Relaxed structures: Fm-3m Al(111) on Pm-3m YPt3(111)

4 cells of Al(111) on 1 of YPt3(111), with [01-1] along [10-1]; the film is strained by +2.8% and +2.8% in the plane and −2.0% along its normal. The learned potential PET-MAD placed the film on the substrate, for up to three pairs of terminations. DFT then relaxed up to 6 Å on each side of the interface, with the rest of the substrate held and the rest of the film rigid, and the same atoms of each slab alone.

The interface (Al24Pt15Y5), relaxed in r2SCAN+rVV10:
44
Lattice="5.7816 0 0 -2.8908 5.007 0 0 0 38.4" pbc="T T F"
Y -0.003 3.342 7.681
Pt 1.435 0.833 7.907
Pt 4.347 0.832 7.907
Pt 2.889 3.358 7.909
Y 0 0.002 10.22
Pt -1.427 2.518 10.212
Pt 1.426 2.517 10.212
Pt 0 4.988 10.212
Pt 0 1.669 12.562
Y 2.891 1.669 12.562
Pt -1.445 4.173 12.562
Pt 1.445 4.173 12.562
Pt 1.476 0.85 14.907
Pt 4.308 0.852 14.905
Pt 2.894 3.305 14.907
Y 0.004 3.337 14.967
Y -0.001 0.003 17.046
Pt 2.891 0.053 17.483
Pt 1.487 2.482 17.491
Pt 4.293 2.481 17.483
Al -0.002 3.343 19.34
Al 1.462 0.847 19.544
Al 4.317 0.849 19.545
Al 2.891 3.324 19.545
Al -0.005 1.707 21.756
Al 2.883 1.678 21.763
Al -1.425 4.165 21.756
Al 1.414 4.165 21.756
Al 2.867 0.018 24.04
Al 5.758 0.018 24.04
Al 1.422 2.522 24.04
Al 4.313 2.522 24.04
Al 1.422 0.853 26.29
Al 4.313 0.853 26.29
Al -0.024 3.356 26.29
Al 2.867 3.356 26.29
Al -0.021 1.688 28.535
Al 2.87 1.688 28.535
Al -1.466 4.191 28.535
Al 1.425 4.191 28.535
Al 2.871 0.013 30.814
Al 5.762 0.013 30.814
Al 1.426 2.516 30.814
Al 4.317 2.516 30.814

The strained slab of Fm-3m Al(111) alone (Al24), relaxed in r2SCAN+rVV10:
24
Lattice="5.7816 0 0 -2.8908 5.007 0 0 0 25.6" pbc="T T F"
Al 1.438 0.854 7.102
Al 4.329 0.854 7.102
Al -0.007 3.357 7.102
Al 2.883 3.357 7.102
Al 0 1.684 9.394
Al 2.891 1.684 9.394
Al -1.445 4.187 9.394
Al 1.446 4.187 9.394
Al 0.004 0.015 11.675
Al 2.895 0.015 11.675
Al -1.442 2.518 11.675
Al 1.449 2.518 11.675
Al 1.449 0.849 13.925
Al 4.34 0.849 13.925
Al 0.004 3.353 13.925
Al 2.895 3.353 13.925
Al 0.007 1.684 16.17
Al 2.897 1.684 16.17
Al -1.439 4.187 16.17
Al 1.452 4.187 16.17
Al 0.008 0.009 18.45
Al 2.898 0.009 18.45
Al -1.438 2.513 18.45
Al 1.453 2.513 18.45
